Relaxed crystal structures

Th4Sb3 (I-43d), relaxed in r2SCAN:
{"group": "I-43d", "cell": {"a": 9.532}, "sites": [["Th", "16c", 0.0732, 0.0732, 0.0732], ["Sb", "12a", 0.375, 0, 0.25]]}

Pa4Ge3 (I-43d), relaxed in r2SCAN:
{"group": "I-43d", "cell": {"a": 8.701}, "sites": [["Pa", "16c", 0.0737, 0.0737, 0.0737], ["Ge", "12a", 0.375, 0, 0.25]]}

Th4Si3 (I-43d), relaxed in r2SCAN:
{"group": "I-43d", "cell": {"a": 9.031}, "sites": [["Th", "16c", 0.0666, 0.0666, 0.0666], ["Si", "12a", 0.375, 0, 0.25]]}

Th4Ge3 (R-3m), relaxed in r2SCAN:
{"group": "R-3m", "cell": {"a": 4.228, "c": 40.9}, "sites": [["Th", "6c", 0, 0, 0.1295], ["Th", "6c", 0, 0, 0.2902], ["Ge", "3a", 0, 0, 0], ["Ge", "6c", 0, 0, 0.4213]]}

Th4Ge3 (Pm-3m), relaxed in r2SCAN:
{"group": "Pm-3m", "cell": {"a": 5.998}, "sites": [["Th", "1a", 0, 0, 0], ["Th", "3c", 0, 0.5, 0.5], ["Ge", "3d", 0.5, 0, 0]]}
